Relaxed structures from a DFT study of an N vacancy near the interface of Al2O3 on Al0.25Ga0.75N(0001)

They can include metastable forms and reference structures, such as a clean host or a free molecule. Learned potentials proposed many of the starting structures, and made any amorphous part.

A periodic cell (Al71Ga56H4N75O79), relaxed in r2SCAN:
285
Lattice="11.4785 0 0 -0.4415 11.47 0 -0.3357 -0.4538 23.5157" pbc="T T T"
N 3.485 0.891 0.018
N 5.574 3.18 0.035
N 2.519 4.004 0.101
N 10.949 4.791 0.144
N 7.842 5.495 0.065
N 0.798 10.094 0.066
N 0.351 1.685 0.201
N 8.72 2.404 0.155
N 4.707 6.294 0.21
N 6.918 8.599 0.188
N 6.531 0.167 0.317
N 1.73 7.082 0.278
N 10.039 7.844 0.32
N 3.943 9.331 0.256
N 9.113 10.933 0.319
Al 5.169 1.46 0.73
Ga 2.177 2.185 0.722
Ga 7.341 3.722 0.696
Ga 10.47 2.999 0.771
Ga 4.313 4.464 0.763
Ga 1.226 5.255 0.818
Ga 9.563 6.006 0.822
Ga 6.536 6.767 0.786
Ga 2.562 10.627 0.765
Ga 10.953 11.341 0.813
Al 8.277 0.721 0.883
Al 3.481 7.577 0.851
Ga 0.351 8.354 0.856
Ga 8.665 9.101 0.896
Al 5.659 9.839 0.865
N 5.162 1.39 2.672
N 2.143 2.167 2.697
N 10.504 2.965 2.716
N 7.388 3.724 2.689
N 4.304 4.486 2.722
N 6.515 6.795 2.738
N 3.388 7.556 2.736
N 5.652 9.889 2.749
N 2.543 10.665 2.723
N 8.231 0.68 2.759
N 1.232 5.3 2.764
N 9.601 6.011 2.769
N 0.384 8.302 2.794
N 8.717 9.089 2.812
N 10.939 11.368 2.753
Al 6.493 0.18 3.345
Al 3.433 0.929 3.338
Ga 5.627 3.19 3.324
Ga 0.357 1.693 3.362
Ga 8.722 2.47 3.364
Ga 2.54 3.971 3.35
Ga 10.94 4.744 3.388
Ga 7.821 5.498 3.368
Ga 4.743 6.279 3.356
Al 1.673 7.042 3.382
Ga 10.058 7.805 3.39
Ga 6.944 8.577 3.41
Ga 3.861 9.361 3.354
Ga 0.799 10.11 3.4
Ga 9.153 10.888 3.399
N 6.511 0.17 5.242
N 3.394 0.887 5.252
N 0.301 1.712 5.316
N 8.77 2.468 5.319
N 5.635 3.206 5.279
N 2.533 3.967 5.299
N 10.915 4.697 5.345
N 7.799 5.535 5.319
N 4.786 6.306 5.311
N 1.654 7.027 5.276
N 10.022 7.829 5.339
N 3.831 9.378 5.302
N 0.814 10.116 5.343
N 9.159 10.829 5.349
N 6.979 8.553 5.36
Ga 8.272 0.671 5.937
Ga 5.165 1.421 5.904
Ga 7.402 3.724 5.93
Ga 4.311 4.497 5.896
Ga 9.594 6.016 5.932
Al 6.519 6.797 5.919
Ga 3.419 7.571 5.921
Ga 0.336 8.316 5.944
Al 8.722 9.076 5.94
Ga 5.623 9.861 5.924
Al 2.54 10.622 5.927
Ga 11.377 -0.094 5.965
Ga 2.088 2.18 5.95
Al 10.492 2.948 5.953
Ga 1.211 5.246 5.955
N 5.15 1.433 7.847
N 4.261 4.482 7.833
N 6.524 6.795 7.806
N 8.74 9.083 7.835
N 2.555 10.588 7.822
N -0.071 -0.07 7.918
N 8.274 0.694 7.894
N 2.047 2.212 7.923
N 10.484 2.891 7.86
N 7.426 3.686 7.882
N 1.239 5.213 7.927
N 9.604 5.997 7.874
N 3.422 7.609 7.871
N 0.336 8.298 7.89
N 5.575 9.866 7.87
Ga 4.747 6.285 8.421
Ga 6.487 0.188 8.519
Ga 3.391 0.902 8.51
Al 0.315 1.67 8.541
Al 8.738 2.436 8.479
Ga 5.613 3.216 8.454
Al 2.561 3.956 8.478
Ga 10.896 4.702 8.512
Ga 7.826 5.508 8.486
Ga 1.668 7.037 8.515
Ga 10.046 7.779 8.517
Ga 6.949 8.607 8.456
Al 3.845 9.364 8.476
Ga 0.797 10.078 8.541
Ga 9.182 10.87 8.511
N 4.754 6.264 10.339
N 8.765 2.453 10.364
N 5.583 3.249 10.385
N 2.64 3.966 10.38
N 7.797 5.518 10.44
N 6.92 8.685 10.391
N 3.843 9.397 10.37
N 6.442 0.207 10.476
N 3.36 0.855 10.465
N 0.28 1.654 10.475
N 10.867 4.673 10.485
N 1.683 7.008 10.49
N 10.048 7.739 10.465
N 0.835 10.017 10.503
N 9.198 10.862 10.455
Ga 7.379 3.69 10.938
Ga 1.227 5.177 10.897
Ga 2.083 2.193 11.03
Al 4.366 4.542 10.987
Ga 6.484 6.85 10.973
Ga 3.485 7.585 10.98
Ga 8.733 9.089 11.015
Al 5.577 9.911 10.997
Ga 8.262 0.668 11.078
Ga 5.085 1.506 11.098
Al 10.453 2.903 11.058
Al 2.537 10.577 11.116
Ga -0.072 -0.207 11.185
Ga 9.535 5.986 11.174
Ga 0.328 8.229 11.161
H 8.322 0.661 12.613
O 4.737 4.753 12.738
O 1.124 4.971 12.729
O 6.581 7.327 12.745
O 5.31 9.947 12.733
O 7.292 3.315 12.764
O 3.88 7.48 12.784
O 9.057 8.924 12.839
O 4.637 1.983 12.896
O 1.815 2.373 12.869
O 10.399 2.957 12.898
O 2.553 10.737 12.91
O 9.037 6.082 13.032
O -0.26 10.668 12.984
O 0.209 7.805 13.063
Al 5.602 3.317 13.636
Al 8.14 7.615 13.565
Al 8.736 2.843 13.746
Al 0.548 3.511 13.66
Al 5.296 8.337 13.694
Al 4.019 6.022 13.796
Al 0.835 6.324 13.82
Al 4.132 10.832 13.837
Al 10.567 9.152 13.963
Al 2.979 2.318 14.237
Al 1.141 11.073 14.171
O 8.681 1.286 14.644
O 2.424 6.16 14.64
O -0.28 5.173 14.718
O 6.958 8.574 14.749
Al 9.349 5.678 14.8
O 5.571 0.412 14.854
O 4.135 3.618 14.854
O 5.078 6.797 14.949
O 4.25 9.366 14.86
O 3.111 0.651 15.011
O 8.97 3.961 15.045
O 9.64 7.571 14.999
O 0.453 0.717 15.066
O 6.645 2.923 15.107
O 0.724 9.562 15.11
O 9.457 10.197 15.122
O 1.444 3.056 15.182
Al 10.177 0.453 15.258
Al 7.044 1.12 15.46
O 7.53 5.888 15.541
Al 7.969 9.585 15.83
Al 6.497 7.263 16.011
Al 7.457 4.165 16.161
Al 4.525 0.784 16.353
Al 2.428 6.452 16.382
O 7.26 11.039 16.436
Al 0.687 1.95 16.483
Al -0.139 5.048 16.518
Al 4.327 3.919 16.59
Al 4.08 9.107 16.551
O 10.366 1.433 16.704
O 2.606 8.166 16.733
O 9.734 5.768 16.845
O 0.74 6.512 16.754
Al 0.973 9.007 16.763
Al 9.613 7.556 16.91
O 7.966 8.22 16.976
O 6.156 1.383 17.074
O 3.819 2.307 17.122
O 5.912 4.467 17.24
O 5.331 7.998 17.235
O 3.207 5.16 17.293
O 10.76 8.85 17.319
O 3.988 10.707 17.333
O 0.083 3.538 17.365
O 8.504 3.762 17.642
Al 9.543 2.391 17.893
Al 7.141 0.304 17.951
O 1.543 1.341 17.993
O 1.552 9.787 18.35
O 8.496 1.121 18.623
Al 9.053 5.298 18.576
Al 3.283 2.242 18.81
O 9.69 7.161 18.889
Al 5.068 7.609 18.947
Al 10.277 9.258 18.996
Al 1.544 -0.085 19.078
Al 5.88 4.563 19.065
O 5.911 10.729 19.127
Al 0.317 3.416 19.241
O 2.143 3.61 19.234
Al 2.921 5.257 19.249
O 8.688 10.067 19.233
Al 4.098 10.588 19.239
O -0.622 10.974 19.185
O 10.701 4.898 19.32
O 4.642 5.941 19.294
O 1.663 6.581 19.332
O 3.746 8.752 19.293
O 10.565 2.148 19.352
O 3.404 0.534 19.479
O 4.802 3.192 19.533
Al 1.945 8.385 19.528
Al 9.867 0.449 19.551
O 7.523 5.133 19.584
Al -0.203 6.607 19.697
Al 7.119 9.616 19.732
O 6.5 8.025 19.811
O 0.112 8.446 19.965
O 1.588 -0.348 21.017
O 6.721 2.011 21.215
O 0.525 3.555 21.173
O 3.029 5.072 21.175
O 3.984 10.543 21.21
O 9.325 0.571 21.279
O 3.398 2.215 21.428
Al 5.223 2.856 21.421
O 5.783 4.689 21.418
O 10.773 6.251 21.432
O 2.044 8.582 21.352
O 8.947 3.778 21.458
Al 7.583 5.055 21.526
O 7.238 9.692 21.503
Al 3.176 0.386 21.557
O 8.004 6.85 21.609
O 4.821 7.565 21.601
O 10.016 9.202 21.62
Al 0.475 9.524 21.638
Al 2.224 3.57 21.724
Al 8.332 2.055 21.781
Al 10.596 4.447 21.777
Al 6.619 8.006 21.762
Al 4.461 5.823 21.863
Al 3.666 8.927 21.906
Al 9.616 7.46 22.01
Al 8.754 10.42 22.013
H 0.003 1.207 22.695
H 6.221 -0.31 22.807
H 1.37 6.647 22.773

A periodic cell (Al142Ga112H8N149O158, charge +3), relaxed in HSE06:
569
Lattice="11.037 11.47 0 -11.92 11.47 0 -0.3357 -0.4538 23.5157" pbc="T T T"
N -8.432 12.361 0.028
N 3.043 12.357 0.02
N 5.132 14.649 0.044
N -6.351 14.653 0.048
N 2.52 3.999 0.124
N -3.637 5.492 0.072
N 0.793 10.09 0.066
N 2.084 15.47 0.121
N -0.973 16.269 0.12
N -4.086 16.969 0.076
N 0.36 21.565 0.074
N 0.356 1.683 0.219
N -0.528 4.788 0.155
N 4.707 6.292 0.21
N -4.564 8.595 0.189
N 6.916 8.601 0.195
N -0.091 13.154 0.204
N -3.204 13.872 0.163
N 8.282 13.87 0.16
N 4.265 17.762 0.206
N 1.73 7.079 0.288
N -1.44 7.838 0.321
N -7.536 9.335 0.262
N 3.94 9.332 0.26
N -2.37 10.923 0.327
N 9.113 10.93 0.33
N -5.391 11.637 0.334
N 6.089 11.636 0.325
N 1.29 18.553 0.286
N -1.882 19.321 0.336
Al -6.749 12.931 0.737
Al 4.725 12.928 0.73
Ga -9.74 13.65 0.736
Ga 1.735 13.651 0.725
Ga -4.576 15.192 0.693
Ga 6.9 15.186 0.692
Ga -1.008 2.995 0.774
Ga 1.225 5.258 0.824
Ga -1.916 6.002 0.82
Ga -4.946 6.763 0.776
Ga -8.916 10.626 0.768
Ga 2.559 10.626 0.761
Ga -0.528 11.342 0.805
Ga -1.446 14.479 0.751
Ga -7.606 15.938 0.771
Ga 3.873 15.934 0.766
Ga 0.778 16.725 0.807
Ga -2.35 17.474 0.81
Ga -5.385 18.242 0.785
Al 3.041 19.043 0.847
Ga -0.968 22.808 0.815
Al 3.482 7.578 0.852
Ga 0.35 8.353 0.853
Ga -2.814 9.092 0.892
Ga 8.662 9.1 0.901
Al -5.816 9.836 0.867
Al 5.658 9.84 0.868
Al -3.64 12.189 0.887
Al 7.835 12.189 0.886
Ga -0.088 19.822 0.856
N -0.968 2.964 2.723
N 4.312 4.488 2.739
N -4.959 6.791 2.734
N 6.518 6.798 2.743
N 3.395 7.558 2.741
N -8.931 10.669 2.737
N 2.546 10.666 2.724
N -0.532 11.369 2.75
N -6.752 12.863 2.694
N 4.724 12.861 2.676
N -9.769 13.637 2.72
N 1.706 13.636 2.703
N -1.408 14.438 2.708
N -4.53 15.195 2.7
N 6.952 15.19 2.691
N 3.869 15.956 2.727
N 2.952 19.025 2.736
N 1.237 5.3 2.773
N -1.871 6.009 2.771
N 0.39 8.303 2.795
N -2.754 9.084 2.811
N 8.72 9.09 2.821
N -5.821 9.887 2.759
N 5.654 9.889 2.755
N 10.943 11.367 2.76
N -3.682 12.15 2.771
N 7.795 12.15 2.766
N 0.793 16.769 2.762
N -2.313 17.481 2.768
N -0.052 19.774 2.799
Ga 2.546 3.977 3.346
Ga -7.615 9.355 3.336
Ga 3.863 9.367 3.348
Al -5.417 11.648 3.34
Al 6.055 11.651 3.339
Al -8.479 12.397 3.343
Al 2.996 12.398 3.335
Ga -3.184 13.946 3.346
Ga -6.284 14.664 3.324
Ga 5.191 14.658 3.318
Ga 2.103 15.441 3.341
Ga 4.308 17.745 3.345
Ga 0.356 1.691 3.355
Ga -0.534 4.743 3.385
Ga -3.652 5.494 3.355
Ga 4.75 6.287 3.352
Al 1.68 7.045 3.378
Ga -1.411 7.801 3.38
Ga -4.522 8.566 3.392
Ga 6.948 8.579 3.407
Ga 0.806 10.113 3.394
Ga -2.312 10.881 3.382
Ga 9.156 10.887 3.395
Ga -0.079 13.165 3.351
Ga 8.284 13.94 3.358
Ga -0.974 16.214 3.379
Ga -4.091 16.975 3.356
Al 1.236 18.508 3.373
Ga -1.857 19.274 3.38
Ga 0.358 21.579 3.394
N 6.08 11.642 5.244
N 0.31 1.712 5.321
N -2.696 2.466 5.32
N 2.544 3.976 5.309
N -0.549 4.697 5.349
N -3.664 5.529 5.311
N -6.683 6.303 5.308
N 4.796 6.31 5.318
N 1.668 7.03 5.281
N -1.438 7.826 5.334
N -4.481 8.544 5.348
N -7.64 9.37 5.294
N 3.841 9.381 5.303
N -10.658 10.117 5.347
N 0.828 10.119 5.343
N -2.297 10.826 5.34
N -5.396 11.64 5.263
N -8.51 12.361 5.295
N 2.963 12.361 5.255
N -0.13 13.185 5.315
N -3.134 13.944 5.314
N -6.275 14.677 5.31
N 5.203 14.675 5.28
N 2.101 15.438 5.298
N -0.994 16.17 5.345
N -4.109 17.009 5.318
N 1.222 18.497 5.276
N -1.886 19.3 5.337
N 6.989 8.555 5.363
N 9.173 10.832 5.353
Ga 2.078 2.202 5.914
Al -0.98 2.95 5.946
Ga -4.066 3.721 5.914
Ga 4.316 4.514 5.883
Ga 1.217 5.256 5.949
Ga -1.874 6.017 5.916
Al -4.945 6.786 5.897
Al 6.533 6.803 5.91
Ga -8.05 7.56 5.905
Ga 3.43 7.582 5.913
Ga 0.349 8.324 5.932
Al -2.736 9.073 5.919
Al 8.735 9.078 5.929
Ga -5.843 9.831 5.877
Ga 5.633 9.864 5.911
Al -8.932 10.598 5.894
Al 2.553 10.627 5.921
Ga -3.605 12.145 5.897
Ga 7.841 12.142 5.924
Ga -6.729 12.894 5.885
Ga 4.733 12.891 5.897
Ga 1.657 13.654 5.94
Al -1.41 14.422 5.946
Ga -4.488 15.203 5.908
Ga 3.878 15.963 5.883
Ga 0.782 16.712 5.944
Ga -2.312 17.49 5.918
Ga -0.097 19.783 5.931
Ga -0.094 -0.092 5.961
Ga -0.521 11.381 5.955
N 4.267 4.496 7.841
N -4.938 6.779 7.789
N 6.539 6.796 7.807
N -2.714 9.084 7.821
N 8.76 9.09 7.83
N -5.887 9.826 7.83
N -8.911 10.579 7.822
N 2.572 10.6 7.825
N 3.83 15.953 7.828
N -0.048 -0.06 7.929
N 2.057 2.225 7.936
N -0.972 2.891 7.866
N -4.036 3.683 7.872
N 1.256 5.217 7.936
N -1.853 5.998 7.863
N -8.043 7.607 7.866
N 3.437 7.617 7.875
N 0.355 8.307 7.885
N 5.592 9.869 7.865
N -0.486 11.408 7.919
N -3.601 12.167 7.864
N 7.849 12.164 7.888
N 4.72 12.905 7.852
N 1.619 13.689 7.922
N -1.422 14.366 7.867
N -4.473 15.163 7.88
N 0.812 16.687 7.926
N -2.298 17.473 7.868
N -0.089 19.775 7.888
N -6.745 12.901 7.955
Ga -8.563 12.368 8.299
Ga -6.715 6.277 8.402
Ga 4.763 6.311 8.415
Ga -4.494 8.572 8.416
Ga 6.967 8.616 8.434
Ga -5.339 11.568 8.392
Ga 5.186 14.693 8.433
Ga -6.274 14.761 8.389
Al 0.32 1.677 8.547
Al -2.728 2.435 8.459
Al 2.57 3.975 8.478
Ga -0.57 4.706 8.501
Ga -3.628 5.5 8.459
Ga 1.683 7.051 8.503
Ga -1.408 7.777 8.499
Al -7.61 9.347 8.452
Al 3.863 9.378 8.464
Ga -10.684 10.073 8.535
Ga 0.822 10.084 8.534
Ga -2.255 10.863 8.489
Ga 9.194 10.876 8.497
Ga 6.061 11.657 8.5
Ga 2.957 12.385 8.507
Al -0.103 13.149 8.539
Al -3.16 13.909 8.465
Al 2.134 15.429 8.473
Ga -1.005 16.181 8.5
Ga -4.066 16.994 8.472
Ga 1.241 18.507 8.501
Ga -1.859 19.254 8.502
N -2.687 2.455 10.346
N -6.701 6.268 10.326
N 4.777 6.259 10.344
N 2.66 3.963 10.403
N -3.649 5.512 10.413
N -4.515 8.657 10.351
N 6.948 8.688 10.374
N -7.614 9.418 10.356
N 3.863 9.408 10.365
N -2.249 10.862 10.443
N 9.229 10.874 10.448
N -5.402 11.578 10.367
N -3.162 13.924 10.367
N -6.336 14.716 10.406
N 5.164 14.731 10.371
N 2.212 15.442 10.386
N -4.113 16.982 10.43
N 0.338 1.666 10.515
N -0.59 4.676 10.477
N 1.706 7.019 10.483
N -1.399 7.737 10.451
N 0.861 10.027 10.505
N -10.6 10.05 10.505
N 6.026 11.672 10.466
O -8.52 12.343 10.507
N 2.925 12.353 10.48
Ga -6.678 12.898 10.488
N -0.141 13.142 10.494
N -1.044 16.159 10.474
N 1.26 18.494 10.479
N -1.85 19.221 10.454
Ga -4.073 3.696 10.908
Ga 1.222 5.213 10.895
Ga -4.958 6.83 10.947
Ga 0.798 16.659 10.887
Al 4.37 4.564 10.991
Ga 6.516 6.867 10.956
Ga -7.975 7.572 10.962
Ga 3.502 7.601 10.961
Ga -2.711 9.08 10.994
Ga 8.755 9.098 11.001
Al -5.853 9.839 10.951
Al 5.603 9.904 10.981
Ga 4.679 12.978 11.028
Al -1.455 14.396 11.04
Ga -4.509 15.178 10.957
Al 3.942 16.019 10.98
Ga 2.039 2.296 11.133
Al -1.022 2.921 11.056
Al -8.912 10.545 11.136
Al 2.561 10.596 11.116
Ga -3.602 12.121 11.054
Ga 7.844 12.146 11.057
Ga 1.645 13.694 11.066
Ga -1.929 5.99 11.164
Ga 0.348 8.245 11.155
Ga -11.978 11.265 11.193
Ga -0.481 11.275 11.179
Ga -2.369 17.47 11.174
Ga -0.095 19.709 11.15
H -3.72 12.128 12.586
H 7.906 12.177 12.596
O 1.111 5.013 12.73
O -4.836 7.313 12.708
O 6.613 7.314 12.729
O -6.086 9.886 12.689
O 5.354 9.889 12.722
O 6.878 14.831 12.741
O 4.288 16.237 12.745
O 0.714 16.463 12.716
O -7.576 7.497 12.763
O 3.891 7.479 12.765
O -2.382 8.938 12.816
O 4.278 13.497 12.841
O -4.664 14.843 12.811
O -7.214 16.188 12.775
O -2.84 20.418 12.823
O -1.079 2.975 12.892
O 2.604 10.776 12.916
O -8.823 10.854 12.9
O -1.532 14.454 12.865
O 1.94 2.467 12.988
O -2.411 6.081 13.022
O -0.229 10.719 12.983
O 1.422 13.9 12.984
O -2.908 17.562 13.008
O -0.649 22.184 12.985
O 0.233 7.851 13.069
O -0.194 19.347 13.051
Al -3.282 7.622 13.549
Al 5.228 14.854 13.62
Al -3.745 19.103 13.561
Al 0.454 3.62 13.699
Al -6.108 8.269 13.676
Al 5.353 8.285 13.689
Al 0.07 15.039 13.671
Al -2.764 2.842 13.756
Al 3.955 6.071 13.798
Al 0.804 6.363 13.836
Al -7.239 10.716 13.768
Al 4.181 10.708 13.823
Al -3.15 14.344 13.762
Al -6.146 15.162 13.848
Al 3.554 17.516 13.79
Al 0.4 17.84 13.787
Al -0.883 9.204 13.95
Al 2.867 13.633 13.986
Al -1.339 20.657 13.955
Al -10.353 11.173 14.212
Al 1.138 11.16 14.2
O -6.465 12.074 14.602
O 8.215 12.742 14.622
O -3.269 12.765 14.587
Al -9.18 13.921 14.6
O -0.798 16.814 14.591
O 1.977 17.651 14.64
O -0.307 5.178 14.694
O 2.395 6.166 14.658
O -4.488 8.547 14.717
Al -2.164 5.677 14.814
O 6.971 8.54 14.751
O 5.075 11.867 14.811
O 3.698 15.001 14.845
Al -2.565 17.179 14.803
O 5.111 6.719 14.911
O -6.363 6.793 14.895
O 4.282 9.284 14.863
O -7.152 9.354 14.857
O -7.736 15.012 14.873
O 0.378 0.817 15.039
O -1.843 7.563 14.99
O 2.627 12.172 15.008
O -0.022 12.274 15.046
O -2.312 19.07 14.985
O -2.485 3.944 15.057
O 0.725 9.646 15.124
O -2.022 10.205 15.093
O 9.47 10.193 15.112
O -8.951 12.226 15.11
O 6.235 14.38 15.072
O -2.878 15.427 15.071
O 0.305 21.138 15.129
Al -1.771 11.931 15.236
O -5.22 14.464 15.181
O 1.276 3.179 15.296
Al 9.678 11.917 15.267
Al 6.575 12.548 15.428
Al -4.927 12.582 15.377
O 0.408 14.822 15.402
O -3.96 5.855 15.535
O -4.403 17.313 15.497
Al 8.006 9.529 15.841
Al -3.501 9.571 15.8
Al -4.968 7.25 16
Al 6.517 7.23 16.018
Al -4.018 4.139 16.182
O -4.294 11.026 16.316
Al -7.478 12.252 16.317
Al -4.359 15.655 16.256
Al -0.551 16.211 16.334
Al 2.387 6.42 16.424
O 7.262 10.998 16.4
Al 4.047 12.236 16.356
Al 1.912 17.833 16.413
Al -0.194 4.96 16.512
Al -7.444 9.042 16.538
Al 0.553 1.909 16.568
Al 4.056 9.061 16.562
Al 0.101 13.398 16.551
Al 3.888 15.333 16.591
O -8.959 8.119 16.693
O 2.543 8.154 16.712
O -1.634 12.779 16.746
Al -7.52 15.393 16.663
O -1.186 1.329 16.765
O -1.771 5.75 16.831
O 0.727 6.361 16.809
Al 0.971 9.102 16.78
O -2.185 17.158 16.812
O 0.287 17.64 16.841
Al 0.548 20.584 16.776
Al -1.861 7.538 16.912
O -3.514 8.213 16.949
Al -2.262 18.939 16.925
O -5.838 12.781 16.962
O 5.705 12.806 17.024
O -3.931 19.622 16.971
O 3.364 13.741 17.148
O -8.14 13.796 17.111
O 5.313 7.943 17.218
O -6.174 7.952 17.208
O 5.474 15.884 17.235
O 3.251 5.155 17.286
O -0.706 8.828 17.313
O -7.55 10.681 17.252
O 3.957 10.679 17.302
O -5.958 15.951 17.293
O 2.812 16.594 17.285
O -1.119 20.262 17.303
O -0.09 3.458 17.41
O -0.649 14.885 17.555
O -2.985 3.746 17.655
O -3.417 15.191 17.716
Al -1.942 2.384 17.933
Al 6.701 11.744 17.92
Al -4.797 11.758 17.875
Al -2.312 13.856 17.948
O -10.422 12.803 17.998
O 1.038 12.791 17.996
O -9.918 9.812 18.362
O 1.545 9.803 18.367
Al -2.438 5.287 18.584
O -3.459 12.562 18.59
O 8.024 12.574 18.638
Al -2.825 16.731 18.599
Al -8.653 13.728 18.823
Al 2.831 13.714 18.836
O -1.788 7.149 18.868
Al -6.425 7.593 18.936
O -2.187 18.575 18.858
Al 5.062 7.603 18.951
Al -1.221 9.228 19.002
Al -1.634 20.71 18.979
O -5.602 10.717 19.051
O 5.894 10.706 19.092
Al -10.394 11.393 19.107
Al 1.06 11.389 19.106
Al 5.427 16.024 19.065
Al -6.027 16.052 19.134
O 2.102 3.614 19.204
O -7.75 8.745 19.239
O -2.824 10.034 19.212
O 8.683 10.033 19.211
Al -7.416 10.578 19.196
Al 4.073 10.579 19.227
O -0.656 10.934 19.212
O 1.657 15.064 19.218
Al 2.469 16.698 19.248
O -1.077 22.426 19.179
Al 0.279 3.399 19.289
O -0.795 4.888 19.336
Al 2.918 5.245 19.273
O 4.632 5.943 19.32
O 1.669 6.575 19.341
O 3.732 8.743 19.258
Al -0.172 14.821 19.34
O 4.193 17.399 19.296
O 1.234 18.047 19.349
O -0.938 2.117 19.401
O -8.528 12.01 19.447
Al 1.934 8.38 19.533
O 2.941 11.999 19.471
O -1.4 13.535 19.476
O -7.146 14.678 19.52
O 4.341 14.666 19.539
O -1.264 16.316 19.511
Al 1.495 19.847 19.533
O -3.968 5.126 19.583
Al -2.115 11.864 19.557
Al 9.399 11.887 19.554
O -4.378 16.613 19.608
Al -0.204 6.594 19.691
Al -4.401 9.63 19.729
Al 7.109 9.616 19.735
Al -0.624 18.052 19.707
O -5.005 8.033 19.802
O 6.488 8.028 19.815
O 0.103 8.428 19.965
O -0.331 19.912 19.957
O -10.338 11.132 21.019
O 1.135 11.122 21.023
O 0.523 3.556 21.19
O 3.03 5.047 21.183
O -7.513 10.537 21.181
O 3.971 10.533 21.192
O -5.219 13.488 21.224
O 6.275 13.495 21.226
O 0.094 14.982 21.222
O 2.587 16.515 21.173
O -9.438 8.595 21.348
O 2.038 8.587 21.349
O -2.668 12.001 21.283
O 8.861 12.021 21.281
O -0.717 6.246 21.429
O -8.533 13.678 21.421
O 2.957 13.674 21.428
Al -6.709 14.326 21.436
Al 4.776 14.329 21.432
O -6.139 16.156 21.399
O 5.336 16.157 21.423
O -2.535 3.777 21.47
Al -3.904 5.047 21.53
O -4.274 9.687 21.498
O 7.237 9.689 21.502
O -2.992 15.241 21.49
Al -4.329 16.526 21.538
O -1.114 17.765 21.464
O -3.488 6.846 21.607
O -6.674 7.565 21.597
O 4.815 7.566 21.605
O -1.481 9.191 21.618
Al 0.464 9.523 21.636
Al -8.746 11.848 21.562
Al 2.728 11.847 21.554
O -3.91 18.326 21.622
O -1.898 20.679 21.629
Al 0.028 20.995 21.639
Al -1.331 15.935 21.717
Al 2.218 3.562 21.753
Al -0.893 4.449 21.789
Al -4.875 7.999 21.754
Al 6.618 8.005 21.766
Al -3.604 13.516 21.782
Al 7.886 13.519 21.784
Al 1.788 15.025 21.752
Al 4.458 5.823 21.858
Al -7.818 8.931 21.91
Al 3.658 8.927 21.91
Al 4.009 17.288 21.854
Al -1.874 7.452 22.01
Al -2.753 10.397 22.022
Al 8.749 10.412 22.025
Al -2.298 18.94 22.025
H 0.012 1.206 22.715
H -0.43 12.681 22.7
H 1.373 6.646 22.784
H -5.696 11.163 22.825
H 5.783 11.159 22.817
H 0.921 18.121 22.783
